Relaxed structures from a DFT study of acetic acid adsorbed on hydroxylated monoclinic HfO2(001), with 7.6 bridging OH per nm²

They can include metastable forms and reference structures, such as a clean host or a free molecule. Learned potentials proposed many of the starting structures, and made any amorphous part.

A slab (C2H20Hf32O74), relaxed in r2SCAN+rVV10 with the first 36 atoms held:
128
Lattice="10.179 0 0 0 10.3684 0 0 0 32" pbc="T T F"
H 3.292 1.962 5
H 8.381 1.962 5.001
H 3.289 7.146 5
H 8.379 7.145 5
O 3.831 1.323 5.473
O 8.92 1.323 5.473
O 3.829 6.508 5.472
O 8.919 6.507 5.472
H 0.565 0.193 5.641
H 5.654 0.192 5.641
H 0.564 5.377 5.64
H 5.653 5.374 5.643
O 4.339 3.885 5.775
O 9.429 3.885 5.775
O 4.34 9.069 5.774
O 9.429 9.069 5.774
O 1.188 0.791 6.1
O 6.277 0.791 6.099
O 1.187 5.975 6.099
O 6.276 5.973 6.1
Hf 2.993 4.966 6.691
Hf 8.083 4.966 6.691
Hf 2.994 10.15 6.691
Hf 8.083 10.15 6.691
Hf 5.069 2.405 6.925
Hf 10.159 2.406 6.925
Hf 5.069 7.59 6.924
Hf 10.158 7.59 6.924
O 1.733 3.438 7.218
O 6.823 3.437 7.218
O 1.733 8.621 7.218
O 6.823 8.621 7.218
O 3.591 1.225 8.029
O 8.681 1.225 8.029
O 3.591 6.409 8.028
O 8.681 6.409 8.028
O 4.034 3.886 8.309
O 9.124 3.885 8.307
O 4.039 9.072 8.31
O 9.12 9.072 8.318
O 0.81 1.646 8.838
O 5.909 1.64 8.836
O 0.816 6.83 8.831
O 5.904 6.829 8.831
Hf 2.463 2.768 9.197
Hf 7.556 2.771 9.205
Hf 2.464 7.957 9.199
Hf 7.546 7.962 9.206
Hf 4.694 5.403 9.649
Hf 9.79 5.401 9.648
Hf 4.713 0.213 9.661
Hf 9.786 0.219 9.661
O 1.298 4.259 9.935
O 6.384 4.257 9.937
O 1.302 9.454 9.929
O 6.394 9.444 9.969
O 3.136 1.326 10.598
O 8.209 1.328 10.631
O 3.13 6.512 10.591
O 8.216 6.514 10.593
O 3.615 3.839 10.87
O 8.711 3.834 10.863
O 3.63 9.022 10.869
O 8.711 9.032 10.894
O 0.36 0.898 11.531
O 5.459 0.904 11.545
O 0.354 6.082 11.519
O 5.459 6.095 11.513
Hf 2.045 4.943 11.81
Hf 7.154 4.964 11.791
Hf 2.052 10.12 11.81
Hf 7.163 10.14 11.864
Hf 4.256 2.383 12.258
Hf 9.374 2.386 12.289
Hf 4.304 7.584 12.264
Hf 9.376 7.586 12.273
O 0.841 3.516 12.62
O 5.918 3.533 12.613
O 0.887 8.65 12.573
O 5.98 8.681 12.628
O 2.684 1.267 13.165
O 2.733 6.447 13.151
O 7.796 6.472 13.167
O 7.777 1.29 13.274
O 3.155 3.928 13.44
O 8.242 3.964 13.397
O 3.183 9.116 13.42
O 8.305 9.152 13.497
O 4.975 1.756 14.23
O 10.085 1.757 14.235
O 10.112 6.896 14.224
O 5.015 6.923 14.256
Hf 6.703 2.814 14.458
Hf 1.7 7.907 14.492
Hf 6.785 7.937 14.543
Hf 1.669 2.761 14.559
Hf 3.718 0.21 14.78
Hf 3.746 5.39 14.778
Hf 8.851 5.382 14.766
Hf 8.883 0.244 14.933
O 0.499 9.501 15.182
O 5.565 4.414 15.34
O 5.52 9.541 15.306
O 0.493 4.406 15.353
O 2.449 1.341 15.726
H 6.21 5.055 15.714
O 7.506 6.442 15.719
O 2.402 6.463 15.706
O 7.209 1.243 15.794
O 8.041 3.737 15.844
H 1.122 5.034 15.767
H 6.122 10.16 15.767
H 0.966 9.966 15.899
O 2.93 3.865 16.012
O 2.87 9.028 15.984
O 7.945 9.021 16.028
H 3.471 3.19 16.428
H 3.414 8.395 16.458
H 8.405 8.422 16.618
H 7.475 1.508 16.733
O 9.704 0.808 16.848
H 8.117 3.453 16.768
C 9.409 1.588 17.819
O 8.264 2.061 17.996
H 0.993 2.675 18.211
C 0.358 1.954 18.736
H 0.977 1.083 18.942
H 10.165 2.403 19.653

A slab (C2H20Hf32O74), relaxed in r2SCAN+rVV10 with the first 36 atoms held:
128
Lattice="10.179 0 0 0 10.3684 0 0 0 32" pbc="T T F"
H 3.292 1.962 5
H 8.381 1.962 5.001
H 3.289 7.146 5
H 8.379 7.145 5
O 3.831 1.323 5.473
O 8.92 1.323 5.473
O 3.829 6.508 5.472
O 8.919 6.507 5.472
H 0.565 0.193 5.641
H 5.654 0.192 5.641
H 0.564 5.377 5.64
H 5.653 5.374 5.643
O 4.339 3.885 5.775
O 9.429 3.885 5.775
O 4.34 9.069 5.774
O 9.429 9.069 5.774
O 1.188 0.791 6.1
O 6.277 0.791 6.099
O 1.187 5.975 6.099
O 6.276 5.973 6.1
Hf 2.993 4.966 6.691
Hf 8.083 4.966 6.691
Hf 2.994 10.15 6.691
Hf 8.083 10.15 6.691
Hf 5.069 2.405 6.925
Hf 10.159 2.406 6.925
Hf 5.069 7.59 6.924
Hf 10.158 7.59 6.924
O 1.733 3.438 7.218
O 6.823 3.437 7.218
O 1.733 8.621 7.218
O 6.823 8.621 7.218
O 3.591 1.225 8.029
O 8.681 1.225 8.029
O 3.591 6.409 8.028
O 8.681 6.409 8.028
O 4.03 3.888 8.318
O 9.129 3.888 8.311
O 4.034 9.069 8.306
O 9.123 9.07 8.308
O 0.814 1.645 8.831
O 5.905 1.645 8.831
O 0.819 6.824 8.836
O 5.899 6.83 8.837
Hf 2.457 2.778 9.207
Hf 7.554 2.773 9.199
Hf 2.467 7.955 9.205
Hf 7.552 7.952 9.196
Hf 4.701 0.216 9.648
Hf 9.784 0.219 9.649
Hf 4.696 5.403 9.661
Hf 9.802 5.397 9.66
O 6.391 4.269 9.929
O 1.295 9.441 9.937
O 6.388 9.443 9.935
O 1.305 4.26 9.969
O 3.127 1.33 10.594
O 8.219 1.327 10.591
O 3.12 6.512 10.63
O 8.226 6.51 10.597
O 3.621 3.848 10.894
O 8.72 3.837 10.869
O 3.622 9.018 10.863
O 8.704 9.023 10.87
O 0.37 0.911 11.514
O 5.444 0.897 11.52
O 0.369 6.088 11.545
O 5.449 6.082 11.531
Hf 7.142 4.935 11.81
Hf 2.065 10.148 11.792
Hf 7.134 10.127 11.81
Hf 2.073 4.956 11.864
Hf 4.287 2.402 12.273
Hf 9.393 2.4 12.264
Hf 4.285 7.57 12.289
Hf 9.345 7.567 12.258
O 0.891 3.496 12.628
O 5.976 3.466 12.573
O 0.828 8.717 12.612
O 5.931 8.7 12.62
O 2.707 1.288 13.168
O 7.822 1.263 13.151
O 7.773 6.451 13.165
O 2.688 6.474 13.273
O 8.273 3.932 13.42
O 3.152 9.148 13.397
O 8.245 9.112 13.439
O 3.216 3.968 13.497
O 5.022 1.712 14.225
O 4.995 6.941 14.235
O 10.064 6.941 14.23
O 10.105 1.739 14.256
Hf 6.789 2.722 14.492
Hf 1.696 2.753 14.543
Hf 1.614 7.998 14.458
Hf 6.759 7.945 14.559
Hf 3.762 0.197 14.766
Hf 8.835 0.206 14.778
Hf 8.808 5.394 14.78
Hf 3.794 5.428 14.933
O 5.589 4.316 15.183
O 0.43 4.357 15.305
O 0.475 9.598 15.34
O 5.583 9.59 15.353
O 2.416 1.258 15.719
O 7.491 1.279 15.706
O 7.538 6.525 15.726
H 1.121 10.239 15.715
H 1.033 4.977 15.766
O 2.118 6.427 15.793
O 2.951 8.92 15.844
H 6.212 10.218 15.768
H 6.055 4.781 15.9
O 2.856 3.837 16.028
O 7.96 3.844 15.984
O 8.02 9.049 16.011
H 8.563 8.374 16.426
H 8.504 3.211 16.458
H 3.317 3.236 16.617
H 2.383 6.692 16.733
O 4.611 5.99 16.85
H 3.029 8.636 16.768
C 4.312 6.76 17.827
O 3.169 7.241 17.998
H 6.121 7.768 18.238
C 5.432 7.1 18.764
H 5.998 6.203 19.012
H 5.06 7.59 19.659

A slab (C2H20Hf32O74), relaxed in r2SCAN+rVV10 with the first 36 atoms held:
128
Lattice="10.179 0 0 0 10.3684 0 0 0 32" pbc="T T F"
H 3.292 1.962 5
H 8.381 1.962 5.001
H 3.289 7.146 5
H 8.379 7.145 5
O 3.831 1.323 5.473
O 8.92 1.323 5.473
O 3.829 6.508 5.472
O 8.919 6.507 5.472
H 0.565 0.193 5.641
H 5.654 0.192 5.641
H 0.564 5.377 5.64
H 5.653 5.374 5.643
O 4.339 3.885 5.775
O 9.429 3.885 5.775
O 4.34 9.069 5.774
O 9.429 9.069 5.774
O 1.188 0.791 6.1
O 6.277 0.791 6.099
O 1.187 5.975 6.099
O 6.276 5.973 6.1
Hf 2.993 4.966 6.691
Hf 8.083 4.966 6.691
Hf 2.994 10.15 6.691
Hf 8.083 10.15 6.691
Hf 5.069 2.405 6.925
Hf 10.159 2.406 6.925
Hf 5.069 7.59 6.924
Hf 10.158 7.59 6.924
O 1.733 3.438 7.218
O 6.823 3.437 7.218
O 1.733 8.621 7.218
O 6.823 8.621 7.218
O 3.591 1.225 8.029
O 8.681 1.225 8.029
O 3.591 6.409 8.028
O 8.681 6.409 8.028
O 4.037 3.887 8.312
O 9.12 3.886 8.321
O 4.034 9.071 8.31
O 9.124 9.071 8.309
O 0.817 1.643 8.831
O 5.903 1.645 8.835
O 0.814 6.826 8.834
O 5.906 6.827 8.835
Hf 2.464 2.772 9.2
Hf 7.547 2.774 9.209
Hf 2.463 7.954 9.2
Hf 7.554 7.957 9.201
Hf 4.697 0.217 9.653
Hf 9.787 0.221 9.653
Hf 4.709 5.399 9.659
Hf 9.788 5.403 9.656
O 1.298 4.259 9.941
O 1.294 9.442 9.943
O 6.385 9.443 9.943
O 6.395 4.26 9.961
O 3.131 1.33 10.594
O 8.216 1.332 10.6
O 3.135 6.509 10.597
O 8.219 6.512 10.599
O 3.628 3.838 10.874
O 8.713 3.847 10.908
O 3.615 9.024 10.873
O 8.71 9.026 10.867
O 0.359 0.908 11.528
O 5.452 0.904 11.529
O 0.366 6.089 11.527
O 5.457 6.081 11.542
Hf 2.05 4.938 11.816
Hf 2.05 10.131 11.815
Hf 7.144 10.134 11.814
Hf 7.161 4.956 11.851
Hf 4.297 2.402 12.263
Hf 9.371 2.397 12.286
Hf 4.27 7.572 12.264
Hf 9.381 7.586 12.264
O 0.869 3.486 12.61
O 5.975 3.496 12.63
O 0.856 8.705 12.629
O 5.932 8.695 12.615
O 2.734 1.268 13.16
O 7.79 1.283 13.177
O 2.687 6.454 13.168
O 7.818 6.48 13.177
O 3.179 3.933 13.429
O 3.167 9.119 13.442
O 8.251 9.136 13.418
O 8.282 3.956 13.528
O 4.964 6.946 14.24
O 10.082 6.962 14.248
O 10.106 1.715 14.253
O 5.011 1.756 14.274
Hf 1.694 2.73 14.515
Hf 6.735 7.935 14.51
Hf 6.753 2.773 14.555
Hf 1.68 7.941 14.555
Hf 3.759 0.2 14.784
Hf 8.834 0.198 14.778
Hf 3.73 5.391 14.785
Hf 8.861 5.462 14.881
O 0.488 4.317 15.273
O 5.559 4.404 15.322
O 5.589 9.584 15.344
O 0.476 9.571 15.358
H 6.187 5.128 15.605
O 2.41 1.271 15.71
O 7.515 1.299 15.726
O 7.277 6.385 15.657
O 2.426 6.497 15.726
H 1.102 10.191 15.785
H 6.209 10.195 15.79
H 1.032 4.841 15.886
O 2.905 3.833 15.992
O 2.933 9.038 16.007
O 8.037 8.96 15.969
O 8.009 3.841 16.132
H 8.613 3.117 16.343
H 8.682 8.338 16.323
H 3.471 8.366 16.432
H 3.449 3.192 16.456
O 9.601 6.205 16.912
H 7.978 4.628 17.455
C 9.066 6.081 18.027
O 8.17 5.184 18.298
H 0.258 7.353 19.027
C 9.413 7.008 19.14
H 8.751 7.876 19.064
H 9.251 6.542 20.108

A slab (C2H20Hf32O74), relaxed in r2SCAN+rVV10 with the first 36 atoms held:
128
Lattice="10.179 0 0 0 10.3684 0 0 0 32" pbc="T T F"
H 3.292 1.962 5
H 8.381 1.962 5.001
H 3.289 7.146 5
H 8.379 7.145 5
O 3.831 1.323 5.473
O 8.92 1.323 5.473
O 3.829 6.508 5.472
O 8.919 6.507 5.472
H 0.565 0.193 5.641
H 5.654 0.192 5.641
H 0.564 5.377 5.64
H 5.653 5.374 5.643
O 4.339 3.885 5.775
O 9.429 3.885 5.775
O 4.34 9.069 5.774
O 9.429 9.069 5.774
O 1.188 0.791 6.1
O 6.277 0.791 6.099
O 1.187 5.975 6.099
O 6.276 5.973 6.1
Hf 2.993 4.966 6.691
Hf 8.083 4.966 6.691
Hf 2.994 10.15 6.691
Hf 8.083 10.15 6.691
Hf 5.069 2.405 6.925
Hf 10.159 2.406 6.925
Hf 5.069 7.59 6.924
Hf 10.158 7.59 6.924
O 1.733 3.438 7.218
O 6.823 3.437 7.218
O 1.733 8.621 7.218
O 6.823 8.621 7.218
O 3.591 1.225 8.029
O 8.681 1.225 8.029
O 3.591 6.409 8.028
O 8.681 6.409 8.028
O 4.034 3.887 8.313
O 9.123 3.887 8.313
O 4.034 9.071 8.311
O 9.124 9.072 8.309
O 0.815 1.645 8.836
O 5.904 1.644 8.834
O 0.814 6.828 8.836
O 5.904 6.827 8.835
Hf 2.463 2.772 9.204
Hf 7.551 2.772 9.203
Hf 2.462 7.956 9.202
Hf 7.554 7.955 9.201
Hf 4.697 0.218 9.655
Hf 9.79 0.217 9.653
Hf 4.7 5.402 9.655
Hf 9.79 5.4 9.656
O 1.299 4.258 9.947
O 6.388 4.26 9.948
O 1.299 9.446 9.944
O 6.387 9.444 9.942
O 3.128 1.327 10.599
O 8.218 1.326 10.596
O 3.13 6.512 10.598
O 8.218 6.509 10.6
O 3.625 3.838 10.88
O 8.711 3.838 10.882
O 3.621 9.024 10.875
O 8.712 9.02 10.867
O 0.357 0.901 11.538
O 5.451 0.904 11.53
O 0.362 6.081 11.533
O 5.451 6.088 11.534
Hf 2.059 4.947 11.823
Hf 7.143 4.947 11.823
Hf 2.054 10.132 11.82
Hf 7.15 10.139 11.808
Hf 4.288 2.398 12.277
Hf 9.382 2.403 12.278
Hf 4.278 7.58 12.272
Hf 9.378 7.579 12.267
O 0.867 3.506 12.626
O 5.96 3.495 12.62
O 0.861 8.681 12.613
O 5.948 8.697 12.618
O 2.707 1.283 13.174
O 7.803 1.282 13.171
O 2.706 6.465 13.171
O 7.795 6.471 13.18
O 3.177 3.951 13.447
O 8.265 3.959 13.449
O 3.167 9.13 13.435
O 8.271 9.136 13.417
O 5.005 1.741 14.268
O 10.081 1.778 14.276
O 4.99 6.948 14.258
O 10.072 6.941 14.268
Hf 6.77 2.747 14.544
Hf 1.676 2.766 14.548
Hf 1.66 7.949 14.545
Hf 6.766 7.958 14.501
Hf 3.738 0.208 14.791
Hf 8.844 0.204 14.784
Hf 3.74 5.409 14.803
Hf 8.824 5.4 14.807
O 0.471 4.408 15.333
O 5.555 4.37 15.313
O 0.52 9.626 15.293
O 5.558 9.579 15.34
O 2.391 1.288 15.722
O 7.494 1.28 15.723
H 6.186 4.996 15.725
O 7.389 6.423 15.718
O 2.367 6.474 15.712
H 6.197 10.225 15.713
H 1.133 10.255 15.731
H 1.093 5.031 15.767
O 8.045 8.971 15.887
O 8.006 3.843 16.006
O 2.907 3.852 16.001
O 2.938 9.013 16
H 3.506 8.331 16.37
H 3.445 3.217 16.48
H 8.54 3.196 16.472
H 7.805 8.874 16.83
H 6.429 6.712 16.968
O 5.596 6.903 17.512
C 5.786 7.968 18.291
O 6.822 8.607 18.304
H 3.97 9.017 18.546
C 4.587 8.316 19.115
H 3.983 7.438 19.332
H 4.904 8.815 20.028

A slab (C2H20Hf32O74), relaxed in r2SCAN+rVV10 with the first 36 atoms held:
128
Lattice="10.179 0 0 0 10.3684 0 0 0 32" pbc="T T F"
H 3.292 1.962 5
H 8.381 1.962 5.001
H 3.289 7.146 5
H 8.379 7.145 5
O 3.831 1.323 5.473
O 8.92 1.323 5.473
O 3.829 6.508 5.472
O 8.919 6.507 5.472
H 0.565 0.193 5.641
H 5.654 0.192 5.641
H 0.564 5.377 5.64
H 5.653 5.374 5.643
O 4.339 3.885 5.775
O 9.429 3.885 5.775
O 4.34 9.069 5.774
O 9.429 9.069 5.774
O 1.188 0.791 6.1
O 6.277 0.791 6.099
O 1.187 5.975 6.099
O 6.276 5.973 6.1
Hf 2.993 4.966 6.691
Hf 8.083 4.966 6.691
Hf 2.994 10.15 6.691
Hf 8.083 10.15 6.691
Hf 5.069 2.405 6.925
Hf 10.159 2.406 6.925
Hf 5.069 7.59 6.924
Hf 10.158 7.59 6.924
O 1.733 3.438 7.218
O 6.823 3.437 7.218
O 1.733 8.621 7.218
O 6.823 8.621 7.218
O 3.591 1.225 8.029
O 8.681 1.225 8.029
O 3.591 6.409 8.028
O 8.681 6.409 8.028
O 4.034 3.886 8.309
O 9.124 3.885 8.307
O 4.039 9.072 8.31
O 9.12 9.072 8.318
O 0.81 1.646 8.838
O 5.909 1.64 8.836
O 0.816 6.83 8.831
O 5.904 6.829 8.831
Hf 2.463 2.768 9.197
Hf 7.556 2.771 9.205
Hf 2.464 7.957 9.199
Hf 7.546 7.962 9.206
Hf 4.694 5.403 9.649
Hf 9.79 5.401 9.648
Hf 4.713 0.213 9.661
Hf 9.786 0.218 9.661
O 1.298 4.259 9.935
O 6.384 4.257 9.937
O 1.302 9.454 9.929
O 6.394 9.444 9.969
O 3.136 1.325 10.598
O 8.209 1.328 10.631
O 3.13 6.512 10.591
O 8.216 6.514 10.593
O 3.615 3.839 10.87
O 8.711 3.834 10.863
O 3.63 9.022 10.869
O 8.711 9.032 10.894
O 0.36 0.897 11.532
O 5.459 0.903 11.545
O 0.354 6.082 11.52
O 5.459 6.095 11.513
Hf 2.044 4.942 11.81
Hf 7.154 4.964 11.792
Hf 2.052 10.12 11.81
Hf 7.163 10.14 11.864
Hf 4.255 2.383 12.258
Hf 9.374 2.386 12.289
Hf 4.304 7.584 12.264
Hf 9.376 7.586 12.273
O 0.841 3.516 12.621
O 5.918 3.533 12.612
O 0.887 8.65 12.573
O 5.98 8.68 12.628
O 2.683 1.266 13.165
O 2.733 6.447 13.15
O 7.797 6.472 13.168
O 7.777 1.29 13.273
O 3.155 3.928 13.439
O 8.242 3.964 13.398
O 3.183 9.116 13.42
O 8.305 9.152 13.497
O 4.975 1.757 14.23
O 10.085 1.757 14.235
O 10.112 6.896 14.224
O 5.015 6.923 14.256
Hf 6.703 2.814 14.458
Hf 1.7 7.906 14.492
Hf 6.785 7.937 14.543
Hf 1.669 2.761 14.559
Hf 3.718 0.21 14.78
Hf 3.746 5.39 14.778
Hf 8.852 5.381 14.766
Hf 8.883 0.244 14.934
O 0.499 9.5 15.183
O 5.565 4.414 15.34
O 5.52 9.541 15.305
O 0.494 4.405 15.353
O 2.448 1.341 15.726
H 6.211 5.055 15.714
O 7.506 6.442 15.719
O 2.402 6.463 15.706
O 7.207 1.242 15.793
O 8.041 3.736 15.844
H 1.122 5.032 15.77
H 6.122 10.161 15.765
H 0.966 9.964 15.9
O 2.931 3.865 16.011
O 2.87 9.028 15.984
O 7.944 9.02 16.028
H 3.475 3.19 16.426
H 3.415 8.395 16.457
H 8.406 8.419 16.615
H 7.472 1.508 16.732
H 8.12 3.451 16.768
O 9.699 0.804 16.851
C 9.397 1.569 17.831
O 8.256 2.054 17.999
H 1.082 2.479 18.24
C 0.335 1.891 18.779
H 0.83 0.972 19.093
H 10.15 2.448 19.638

A slab (C2H20Hf32O74), relaxed in r2SCAN+rVV10 with the first 36 atoms held:
128
Lattice="10.179 0 0 0 10.3684 0 0 0 32" pbc="T T F"
H 3.292 1.962 5
H 8.381 1.962 5.001
H 3.289 7.146 5
H 8.379 7.145 5
O 3.831 1.323 5.473
O 8.92 1.323 5.473
O 3.829 6.508 5.472
O 8.919 6.507 5.472
H 0.565 0.193 5.641
H 5.654 0.192 5.641
H 0.564 5.377 5.64
H 5.653 5.374 5.643
O 4.339 3.885 5.775
O 9.429 3.885 5.775
O 4.34 9.069 5.774
O 9.429 9.069 5.774
O 1.188 0.791 6.1
O 6.277 0.791 6.099
O 1.187 5.975 6.099
O 6.276 5.973 6.1
Hf 2.993 4.966 6.691
Hf 8.083 4.966 6.691
Hf 2.994 10.15 6.691
Hf 8.083 10.15 6.691
Hf 5.069 2.405 6.925
Hf 10.159 2.406 6.925
Hf 5.069 7.59 6.924
Hf 10.158 7.59 6.924
O 1.733 3.438 7.218
O 6.823 3.437 7.218
O 1.733 8.621 7.218
O 6.823 8.621 7.218
O 3.591 1.225 8.029
O 8.681 1.225 8.029
O 3.591 6.409 8.028
O 8.681 6.409 8.028
O 4.03 3.886 8.321
O 9.127 3.887 8.312
O 4.035 9.071 8.309
O 9.123 9.071 8.311
O 0.814 1.645 8.835
O 5.906 1.642 8.83
O 0.816 6.827 8.835
O 5.904 6.827 8.834
Hf 2.458 2.774 9.209
Hf 7.553 2.771 9.2
Hf 2.464 7.957 9.201
Hf 7.552 7.954 9.2
Hf 4.698 0.221 9.653
Hf 9.786 0.217 9.653
Hf 4.698 5.403 9.656
Hf 9.799 5.399 9.659
O 6.387 4.259 9.942
O 1.295 9.443 9.943
O 6.383 9.441 9.943
O 1.306 4.26 9.962
O 3.127 1.332 10.6
O 8.22 1.33 10.594
O 3.129 6.512 10.599
O 8.225 6.509 10.597
O 3.623 3.847 10.908
O 8.718 3.838 10.874
O 3.62 9.027 10.867
O 8.705 9.025 10.873
O 0.362 0.904 11.529
O 5.448 0.909 11.528
O 0.367 6.081 11.542
O 5.456 6.089 11.527
Hf 7.139 4.938 11.816
Hf 2.054 10.134 11.814
Hf 7.139 10.131 11.815
Hf 2.071 4.956 11.851
Hf 4.281 2.397 12.286
Hf 9.386 2.402 12.264
Hf 4.291 7.586 12.263
Hf 9.359 7.572 12.264
O 0.886 3.496 12.63
O 5.958 3.487 12.611
O 0.842 8.695 12.615
O 5.945 8.705 12.629
O 2.701 1.283 13.177
O 7.823 1.268 13.161
O 2.728 6.48 13.177
O 7.776 6.454 13.168
O 8.268 3.933 13.429
O 3.161 9.136 13.418
O 8.256 9.119 13.442
O 3.192 3.956 13.529
O 10.053 6.946 14.24
O 4.993 6.961 14.248
O 5.016 1.715 14.253
O 10.101 1.755 14.274
Hf 6.783 2.73 14.516
Hf 1.645 7.935 14.509
Hf 1.664 2.773 14.556
Hf 6.769 7.941 14.555
Hf 3.744 0.198 14.778
Hf 8.848 0.2 14.784
Hf 8.819 5.392 14.785
Hf 3.771 5.462 14.881
O 5.576 4.316 15.276
O 0.469 4.404 15.322
O 0.499 9.584 15.344
O 5.565 9.571 15.358
H 1.097 5.128 15.605
O 2.425 1.298 15.726
O 7.499 1.272 15.71
O 2.186 6.384 15.656
O 7.514 6.497 15.726
H 1.119 10.195 15.79
H 6.191 10.191 15.786
H 6.12 4.84 15.89
O 7.994 3.834 15.992
O 2.948 8.959 15.969
O 8.023 9.038 16.007
O 2.92 3.841 16.133
H 3.525 3.119 16.344
H 3.594 8.337 16.322
H 8.56 8.366 16.432
H 8.537 3.193 16.456
O 4.505 6.211 16.912
H 2.885 4.63 17.454
C 3.955 6.098 18.021
O 3.066 5.195 18.294
H 5.286 7.422 19.013
H 3.584 7.896 19.028
C 4.27 7.05 19.123
H 4.113 6.593 20.096

A slab (C2H20Hf32O74), relaxed in r2SCAN+rVV10 with the first 36 atoms held:
128
Lattice="10.179 0 0 0 10.3684 0 0 0 32" pbc="T T F"
H 3.292 1.962 5
H 8.381 1.962 5.001
H 3.289 7.146 5
H 8.379 7.145 5
O 3.831 1.323 5.473
O 8.92 1.323 5.473
O 3.829 6.508 5.472
O 8.919 6.507 5.472
H 0.565 0.193 5.641
H 5.654 0.192 5.641
H 0.564 5.377 5.64
H 5.653 5.374 5.643
O 4.339 3.885 5.775
O 9.429 3.885 5.775
O 4.34 9.069 5.774
O 9.429 9.069 5.774
O 1.188 0.791 6.1
O 6.277 0.791 6.099
O 1.187 5.975 6.099
O 6.276 5.973 6.1
Hf 2.993 4.966 6.691
Hf 8.083 4.966 6.691
Hf 2.994 10.15 6.691
Hf 8.083 10.15 6.691
Hf 5.069 2.405 6.925
Hf 10.159 2.406 6.925
Hf 5.069 7.59 6.924
Hf 10.158 7.59 6.924
O 1.733 3.438 7.218
O 6.823 3.437 7.218
O 1.733 8.621 7.218
O 6.823 8.621 7.218
O 3.591 1.225 8.029
O 8.681 1.225 8.029
O 3.591 6.409 8.028
O 8.681 6.409 8.028
O 4.033 3.887 8.311
O 9.124 3.887 8.309
O 4.037 9.072 8.312
O 9.12 9.07 8.32
O 0.814 1.642 8.834
O 5.906 1.642 8.835
O 0.816 6.827 8.83
O 5.903 6.829 8.835
Hf 2.463 2.77 9.201
Hf 7.554 2.773 9.201
Hf 2.463 7.955 9.199
Hf 7.547 7.958 9.209
Hf 4.709 0.214 9.659
Hf 9.788 0.219 9.657
Hf 4.697 5.401 9.653
Hf 9.787 5.405 9.653
O 1.294 4.257 9.943
O 6.384 4.258 9.943
O 1.298 9.443 9.941
O 6.395 9.444 9.961
O 3.135 1.325 10.598
O 8.219 1.328 10.599
O 3.131 6.514 10.593
O 8.216 6.516 10.6
O 3.615 3.84 10.873
O 8.71 3.842 10.867
O 3.628 9.023 10.874
O 8.713 9.031 10.907
O 0.366 0.905 11.527
O 5.457 0.897 11.542
O 0.359 6.093 11.528
O 5.452 6.088 11.529
Hf 2.05 4.947 11.815
Hf 7.144 4.949 11.814
Hf 2.05 10.122 11.816
Hf 7.16 10.14 11.851
Hf 4.27 2.388 12.264
Hf 9.381 2.402 12.264
Hf 4.297 7.586 12.263
Hf 9.371 7.582 12.286
O 0.856 3.521 12.629
O 5.932 3.511 12.616
O 0.868 8.671 12.61
O 5.975 8.68 12.63
O 2.686 1.269 13.168
O 7.818 1.296 13.177
O 2.734 6.453 13.16
O 7.79 6.467 13.177
O 3.167 3.935 13.442
O 8.251 3.951 13.419
O 3.179 9.117 13.429
O 8.281 9.14 13.528
O 4.964 1.762 14.24
O 10.082 1.777 14.248
O 5.011 6.94 14.274
O 10.106 6.899 14.253
Hf 6.735 2.751 14.51
Hf 1.694 7.914 14.516
Hf 1.68 2.757 14.555
Hf 6.753 7.957 14.555
Hf 3.729 0.207 14.785
Hf 3.759 5.384 14.784
Hf 8.834 5.382 14.779
Hf 8.86 0.278 14.881
O 5.588 4.399 15.344
O 0.488 9.501 15.274
O 5.559 9.588 15.322
O 0.476 4.386 15.358
H 6.186 10.312 15.605
O 7.277 1.2 15.657
O 2.425 1.313 15.726
O 2.41 6.456 15.71
O 7.515 6.483 15.726
H 1.102 5.007 15.786
H 6.209 5.01 15.791
H 1.031 10.025 15.888
O 8.037 3.776 15.969
O 2.933 3.854 16.007
O 2.905 9.018 15.992
O 8.01 9.025 16.132
H 8.681 3.154 16.325
H 8.614 8.302 16.342
H 3.471 3.181 16.432
H 3.448 8.377 16.456
O 9.599 1.023 16.912
H 7.977 9.812 17.454
C 9.059 0.901 18.025
O 8.166 0.002 18.297
H 0.228 2.208 19.015
C 9.392 1.838 19.134
H 8.707 2.688 19.061
H 9.247 1.368 20.104
